Relaxed structures from a DFT study of CH2CHI adsorbed on Ir(111)

They can include metastable forms and reference structures, such as a clean host or a free molecule. Learned potentials proposed many of the starting structures, and made any amorphous part.

A slab (C2H3IIr96), relaxed in rev-vdW-DF2 with the first 64 atoms held:
102
Lattice="10.9144 0 0 -5.4572 9.4522 0 0 0 27.5" pbc="T T F"
Ir 1.364 0.788 6
Ir 4.093 0.788 6
Ir 6.822 0.788 6
Ir 9.55 0.788 6
Ir 0 3.151 6
Ir 2.729 3.151 6
Ir 5.457 3.151 6
Ir 8.186 3.151 6
Ir -1.364 5.514 6
Ir 1.364 5.514 6
Ir 4.093 5.514 6
Ir 6.822 5.514 6
Ir -2.729 7.877 6
Ir 0 7.877 6
Ir 2.729 7.877 6
Ir 5.457 7.877 6
Ir 0 0 8.228
Ir 2.729 0 8.228
Ir 5.457 0 8.228
Ir 8.186 0 8.228
Ir -1.364 2.363 8.228
Ir 1.364 2.363 8.228
Ir 4.093 2.363 8.228
Ir 6.822 2.363 8.228
Ir -2.729 4.726 8.228
Ir 0 4.726 8.228
Ir 2.729 4.726 8.228
Ir 5.457 4.726 8.228
Ir -4.093 7.089 8.228
Ir -1.364 7.089 8.228
Ir 1.364 7.089 8.228
Ir 4.093 7.089 8.228
Ir 0 1.575 10.456
Ir 2.729 1.575 10.456
Ir 5.457 1.575 10.456
Ir 8.186 1.575 10.456
Ir -1.364 3.938 10.456
Ir 1.364 3.938 10.456
Ir 4.093 3.938 10.456
Ir 6.822 3.938 10.456
Ir -2.729 6.301 10.456
Ir 0 6.301 10.456
Ir 2.729 6.301 10.456
Ir 5.457 6.301 10.456
Ir -4.093 8.665 10.456
Ir -1.364 8.665 10.456
Ir 1.364 8.665 10.456
Ir 4.093 8.665 10.456
Ir 1.364 0.788 12.684
Ir 4.093 0.788 12.684
Ir 6.822 0.788 12.684
Ir 9.55 0.788 12.684
Ir 0 3.151 12.684
Ir 2.729 3.151 12.684
Ir 5.457 3.151 12.684
Ir 8.186 3.151 12.684
Ir -1.364 5.514 12.684
Ir 1.364 5.514 12.684
Ir 4.093 5.514 12.684
Ir 6.822 5.514 12.684
Ir -2.729 7.877 12.684
Ir 0 7.877 12.684
Ir 2.729 7.877 12.684
Ir 5.457 7.877 12.684
Ir 2.735 0 14.895
Ir 5.464 0.005 14.895
Ir 8.188 0.006 14.902
Ir 1.372 2.363 14.894
Ir 4.108 2.374 14.915
Ir 6.824 2.381 14.921
Ir 9.547 2.363 14.891
Ir 0 4.723 14.9
Ir 2.743 4.722 14.914
Ir 5.473 4.711 14.938
Ir 8.171 4.712 14.923
Ir -1.363 7.082 14.894
Ir 1.368 7.084 14.893
Ir 4.098 7.079 14.896
Ir 6.827 7.075 14.891
Ir -5.454 9.451 14.896
Ir 2.725 1.548 17.072
Ir 5.458 1.531 17.068
Ir 8.214 1.543 17.069
Ir 0.014 1.566 17.081
Ir -1.325 3.934 17.068
Ir 1.354 3.928 17.077
Ir 4.078 3.924 17.14
Ir -2.71 6.317 17.073
Ir 0.012 6.299 17.079
Ir 2.727 6.318 17.075
Ir 5.467 6.34 17.064
Ir -4.081 8.661 17.079
Ir -1.352 8.652 17.085
Ir 1.375 8.652 17.078
Ir 4.106 8.66 17.078
Ir 6.863 3.937 17.392
C 7.388 3.285 19.41
C 6.458 4.362 19.377
H 7.052 2.272 19.646
H 8.419 3.506 19.707
I 4.34 3.928 19.788
H 6.673 5.365 19.753

A slab (C2H3IIr96), relaxed in rev-vdW-DF2 with the first 64 atoms held:
102
Lattice="10.9144 0 0 -5.4572 9.4522 0 0 0 27.5" pbc="T T F"
Ir 1.364 0.788 6
Ir 4.093 0.788 6
Ir 6.822 0.788 6
Ir 9.55 0.788 6
Ir 0 3.151 6
Ir 2.729 3.151 6
Ir 5.457 3.151 6
Ir 8.186 3.151 6
Ir -1.364 5.514 6
Ir 1.364 5.514 6
Ir 4.093 5.514 6
Ir 6.822 5.514 6
Ir -2.729 7.877 6
Ir 0 7.877 6
Ir 2.729 7.877 6
Ir 5.457 7.877 6
Ir 0 0 8.228
Ir 2.729 0 8.228
Ir 5.457 0 8.228
Ir 8.186 0 8.228
Ir -1.364 2.363 8.228
Ir 1.364 2.363 8.228
Ir 4.093 2.363 8.228
Ir 6.822 2.363 8.228
Ir -2.729 4.726 8.228
Ir 0 4.726 8.228
Ir 2.729 4.726 8.228
Ir 5.457 4.726 8.228
Ir -4.093 7.089 8.228
Ir -1.364 7.089 8.228
Ir 1.364 7.089 8.228
Ir 4.093 7.089 8.228
Ir 0 1.575 10.456
Ir 2.729 1.575 10.456
Ir 5.457 1.575 10.456
Ir 8.186 1.575 10.456
Ir -1.364 3.938 10.456
Ir 1.364 3.938 10.456
Ir 4.093 3.938 10.456
Ir 6.822 3.938 10.456
Ir -2.729 6.301 10.456
Ir 0 6.301 10.456
Ir 2.729 6.301 10.456
Ir 5.457 6.301 10.456
Ir -4.093 8.665 10.456
Ir -1.364 8.665 10.456
Ir 1.364 8.665 10.456
Ir 4.093 8.665 10.456
Ir 1.364 0.788 12.684
Ir 4.093 0.788 12.684
Ir 6.822 0.788 12.684
Ir 9.55 0.788 12.684
Ir 0 3.151 12.684
Ir 2.729 3.151 12.684
Ir 5.457 3.151 12.684
Ir 8.186 3.151 12.684
Ir -1.364 5.514 12.684
Ir 1.364 5.514 12.684
Ir 4.093 5.514 12.684
Ir 6.822 5.514 12.684
Ir -2.729 7.877 12.684
Ir 0 7.877 12.684
Ir 2.729 7.877 12.684
Ir 5.457 7.877 12.684
Ir -1.358 2.36 14.897
Ir 1.364 2.362 14.897
Ir 4.097 2.36 14.89
Ir 6.827 2.355 14.896
Ir -2.716 4.729 14.895
Ir 0.005 4.727 14.897
Ir 2.73 4.739 14.91
Ir 5.464 4.738 14.905
Ir -4.091 7.085 14.912
Ir -1.349 7.091 14.918
Ir 1.367 7.086 14.934
Ir 4.089 7.091 14.899
Ir -2.73 9.449 14.882
Ir 0.008 9.432 14.906
Ir 2.738 9.44 14.905
Ir 5.45 9.441 14.92
Ir 0.015 1.581 17.078
Ir 2.738 1.572 17.073
Ir 5.462 1.618 17.068
Ir 8.19 1.586 17.077
Ir -1.354 3.924 17.077
Ir 1.373 3.913 17.073
Ir 4.102 3.904 17.065
Ir 6.849 3.923 17.08
Ir -2.727 6.284 17.077
Ir 2.728 6.266 17.114
Ir 5.505 6.277 17.12
Ir -4.033 8.672 17.067
Ir 4.087 8.7 17.114
Ir -0.002 6.25 17.162
Ir -1.351 8.68 17.192
Ir 1.327 8.695 17.18
C -0.01 8.392 18.763
C -0.016 6.962 19.16
I 4.121 7.101 19.319
H -0.017 9.19 19.523
H -0.928 6.634 19.683
H 0.881 6.623 19.7

A slab (C2H3IIr96), relaxed in rev-vdW-DF2 with the first 64 atoms held:
102
Lattice="10.9144 0 0 -5.4572 9.4522 0 0 0 27.5" pbc="T T F"
Ir 1.364 0.788 6
Ir 4.093 0.788 6
Ir 6.822 0.788 6
Ir 9.55 0.788 6
Ir 0 3.151 6
Ir 2.729 3.151 6
Ir 5.457 3.151 6
Ir 8.186 3.151 6
Ir -1.364 5.514 6
Ir 1.364 5.514 6
Ir 4.093 5.514 6
Ir 6.822 5.514 6
Ir -2.729 7.877 6
Ir 0 7.877 6
Ir 2.729 7.877 6
Ir 5.457 7.877 6
Ir 0 0 8.228
Ir 2.729 0 8.228
Ir 5.457 0 8.228
Ir 8.186 0 8.228
Ir -1.364 2.363 8.228
Ir 1.364 2.363 8.228
Ir 4.093 2.363 8.228
Ir 6.822 2.363 8.228
Ir -2.729 4.726 8.228
Ir 0 4.726 8.228
Ir 2.729 4.726 8.228
Ir 5.457 4.726 8.228
Ir -4.093 7.089 8.228
Ir -1.364 7.089 8.228
Ir 1.364 7.089 8.228
Ir 4.093 7.089 8.228
Ir 0 1.575 10.456
Ir 2.729 1.575 10.456
Ir 5.457 1.575 10.456
Ir 8.186 1.575 10.456
Ir -1.364 3.938 10.456
Ir 1.364 3.938 10.456
Ir 4.093 3.938 10.456
Ir 6.822 3.938 10.456
Ir -2.729 6.301 10.456
Ir 0 6.301 10.456
Ir 2.729 6.301 10.456
Ir 5.457 6.301 10.456
Ir -4.093 8.665 10.456
Ir -1.364 8.665 10.456
Ir 1.364 8.665 10.456
Ir 4.093 8.665 10.456
Ir 1.364 0.788 12.684
Ir 4.093 0.788 12.684
Ir 6.822 0.788 12.684
Ir 9.55 0.788 12.684
Ir 0 3.151 12.684
Ir 2.729 3.151 12.684
Ir 5.457 3.151 12.684
Ir 8.186 3.151 12.684
Ir -1.364 5.514 12.684
Ir 1.364 5.514 12.684
Ir 4.093 5.514 12.684
Ir 6.822 5.514 12.684
Ir -2.729 7.877 12.684
Ir 0 7.877 12.684
Ir 2.729 7.877 12.684
Ir 5.457 7.877 12.684
Ir 2.737 0.001 14.898
Ir 5.463 0.014 14.916
Ir 8.187 0.004 14.901
Ir 1.371 2.36 14.896
Ir 4.103 2.361 14.903
Ir 6.82 2.372 14.928
Ir 9.546 2.363 14.891
Ir -0.005 4.723 14.897
Ir 2.745 4.718 14.91
Ir 5.476 4.707 14.94
Ir 8.171 4.712 14.916
Ir -1.362 7.084 14.892
Ir 1.37 7.088 14.893
Ir 4.099 7.08 14.896
Ir 6.825 7.079 14.894
Ir -5.452 9.45 14.893
Ir 2.695 1.545 17.094
Ir 5.465 1.536 17.117
Ir 8.229 1.528 17.066
Ir 0.01 1.563 17.08
Ir -1.323 3.939 17.068
Ir 1.353 3.938 17.071
Ir 4.061 3.949 17.102
Ir -2.717 6.319 17.07
Ir 0.014 6.299 17.076
Ir 2.732 6.308 17.08
Ir 5.467 6.336 17.075
Ir -1.355 8.632 17.08
Ir 1.383 8.641 17.081
Ir -4.084 8.656 17.079
Ir 4.109 8.653 17.081
Ir 6.882 3.955 17.366
C 6.349 4.058 19.327
I 4.535 2.627 19.413
C 7.638 3.47 19.367
H 7.753 2.393 19.538
H 8.486 4.072 19.715
H 6.028 4.989 19.798

A slab (C2H3IIr96), relaxed in rev-vdW-DF2 with the first 64 atoms held:
102
Lattice="10.9144 0 0 -5.4572 9.4522 0 0 0 27.5" pbc="T T F"
Ir 1.364 0.788 6
Ir 4.093 0.788 6
Ir 6.822 0.788 6
Ir 9.55 0.788 6
Ir 0 3.151 6
Ir 2.729 3.151 6
Ir 5.457 3.151 6
Ir 8.186 3.151 6
Ir -1.364 5.514 6
Ir 1.364 5.514 6
Ir 4.093 5.514 6
Ir 6.822 5.514 6
Ir -2.729 7.877 6
Ir 0 7.877 6
Ir 2.729 7.877 6
Ir 5.457 7.877 6
Ir 0 0 8.228
Ir 2.729 0 8.228
Ir 5.457 0 8.228
Ir 8.186 0 8.228
Ir -1.364 2.363 8.228
Ir 1.364 2.363 8.228
Ir 4.093 2.363 8.228
Ir 6.822 2.363 8.228
Ir -2.729 4.726 8.228
Ir 0 4.726 8.228
Ir 2.729 4.726 8.228
Ir 5.457 4.726 8.228
Ir -4.093 7.089 8.228
Ir -1.364 7.089 8.228
Ir 1.364 7.089 8.228
Ir 4.093 7.089 8.228
Ir 0 1.575 10.456
Ir 2.729 1.575 10.456
Ir 5.457 1.575 10.456
Ir 8.186 1.575 10.456
Ir -1.364 3.938 10.456
Ir 1.364 3.938 10.456
Ir 4.093 3.938 10.456
Ir 6.822 3.938 10.456
Ir -2.729 6.301 10.456
Ir 0 6.301 10.456
Ir 2.729 6.301 10.456
Ir 5.457 6.301 10.456
Ir -4.093 8.665 10.456
Ir -1.364 8.665 10.456
Ir 1.364 8.665 10.456
Ir 4.093 8.665 10.456
Ir 1.364 0.788 12.684
Ir 4.093 0.788 12.684
Ir 6.822 0.788 12.684
Ir 9.55 0.788 12.684
Ir 0 3.151 12.684
Ir 2.729 3.151 12.684
Ir 5.457 3.151 12.684
Ir 8.186 3.151 12.684
Ir -1.364 5.514 12.684
Ir 1.364 5.514 12.684
Ir 4.093 5.514 12.684
Ir 6.822 5.514 12.684
Ir -2.729 7.877 12.684
Ir 0 7.877 12.684
Ir 2.729 7.877 12.684
Ir 5.457 7.877 12.684
Ir 5.459 0 14.884
Ir 1.35 2.348 14.922
Ir 4.099 2.364 14.897
Ir 6.854 2.351 14.93
Ir 9.548 2.358 14.894
Ir -2.725 4.737 14.902
Ir 0.005 4.722 14.891
Ir 2.74 4.726 14.887
Ir 5.466 4.735 14.915
Ir -4.094 7.092 14.893
Ir -1.371 7.083 14.904
Ir 1.372 7.091 14.894
Ir 4.109 7.087 14.907
Ir -2.739 9.446 14.911
Ir 2.749 9.447 14.896
Ir 5.457 9.442 14.924
Ir 0.053 1.631 17.11
Ir 2.76 1.589 17.078
Ir 5.462 1.575 17.08
Ir 4.097 3.929 17.077
Ir 6.834 3.913 17.071
Ir -1.343 3.976 17.062
Ir 1.395 3.954 17.077
Ir -2.685 6.288 17.119
Ir 0.029 6.295 17.076
Ir 2.721 6.292 17.07
Ir 5.429 6.288 17.115
Ir 1.321 8.642 17.057
Ir -4.07 8.693 17.121
Ir -1.334 8.682 17.067
Ir 4.069 8.643 17.164
Ir 8.182 1.595 17.253
C 8.834 0.183 18.786
H -0.297 1.473 18.979
C 9.452 1.45 19.012
I -4.082 7.082 19.328
H 2.64 9.236 19.494
H 9.151 2.146 19.805

A slab (C2H3IIr96), relaxed in rev-vdW-DF2 with the first 64 atoms held:
102
Lattice="10.9144 0 0 -5.4572 9.4522 0 0 0 27.5" pbc="T T F"
Ir 1.364 0.788 6
Ir 4.093 0.788 6
Ir 6.822 0.788 6
Ir 9.55 0.788 6
Ir 0 3.151 6
Ir 2.729 3.151 6
Ir 5.457 3.151 6
Ir 8.186 3.151 6
Ir -1.364 5.514 6
Ir 1.364 5.514 6
Ir 4.093 5.514 6
Ir 6.822 5.514 6
Ir -2.729 7.877 6
Ir 0 7.877 6
Ir 2.729 7.877 6
Ir 5.457 7.877 6
Ir 0 0 8.228
Ir 2.729 0 8.228
Ir 5.457 0 8.228
Ir 8.186 0 8.228
Ir -1.364 2.363 8.228
Ir 1.364 2.363 8.228
Ir 4.093 2.363 8.228
Ir 6.822 2.363 8.228
Ir -2.729 4.726 8.228
Ir 0 4.726 8.228
Ir 2.729 4.726 8.228
Ir 5.457 4.726 8.228
Ir -4.093 7.089 8.228
Ir -1.364 7.089 8.228
Ir 1.364 7.089 8.228
Ir 4.093 7.089 8.228
Ir 0 1.575 10.456
Ir 2.729 1.575 10.456
Ir 5.457 1.575 10.456
Ir 8.186 1.575 10.456
Ir -1.364 3.938 10.456
Ir 1.364 3.938 10.456
Ir 4.093 3.938 10.456
Ir 6.822 3.938 10.456
Ir -2.729 6.301 10.456
Ir 0 6.301 10.456
Ir 2.729 6.301 10.456
Ir 5.457 6.301 10.456
Ir -4.093 8.665 10.456
Ir -1.364 8.665 10.456
Ir 1.364 8.665 10.456
Ir 4.093 8.665 10.456
Ir 1.364 0.788 12.684
Ir 4.093 0.788 12.684
Ir 6.822 0.788 12.684
Ir 9.55 0.788 12.684
Ir 0 3.151 12.684
Ir 2.729 3.151 12.684
Ir 5.457 3.151 12.684
Ir 8.186 3.151 12.684
Ir -1.364 5.514 12.684
Ir 1.364 5.514 12.684
Ir 4.093 5.514 12.684
Ir 6.822 5.514 12.684
Ir -2.729 7.877 12.684
Ir 0 7.877 12.684
Ir 2.729 7.877 12.684
Ir 5.457 7.877 12.684
Ir 1.365 2.357 14.892
Ir 4.101 2.354 14.9
Ir 6.83 2.35 14.894
Ir 9.554 2.353 14.894
Ir -2.723 4.724 14.895
Ir 0.008 4.728 14.897
Ir 2.733 4.733 14.895
Ir 5.46 4.727 14.895
Ir -4.093 7.089 14.896
Ir -1.349 7.087 14.894
Ir 1.372 7.114 14.93
Ir 4.091 7.104 14.913
Ir -2.723 9.449 14.899
Ir 0.017 9.443 14.913
Ir 2.722 9.437 14.941
Ir 5.453 9.446 14.911
Ir 0.021 1.586 17.072
Ir 2.736 1.571 17.079
Ir 5.458 1.592 17.067
Ir 8.203 1.612 17.071
Ir -1.35 3.934 17.085
Ir 1.38 3.925 17.079
Ir 4.107 3.926 17.078
Ir 6.837 3.934 17.077
Ir -2.719 6.289 17.081
Ir -0.009 6.274 17.075
Ir 2.747 6.251 17.062
Ir 5.484 6.273 17.075
Ir -1.378 8.643 17.066
Ir -4.057 8.655 17.078
Ir 4.129 8.659 17.145
Ir 1.346 8.646 17.389
C 1.729 8.202 19.374
C 0.81 9.288 19.405
H 6.608 0.845 19.652
H 1.498 7.201 19.745
H -0.225 9.074 19.695
I 3.854 8.589 19.787
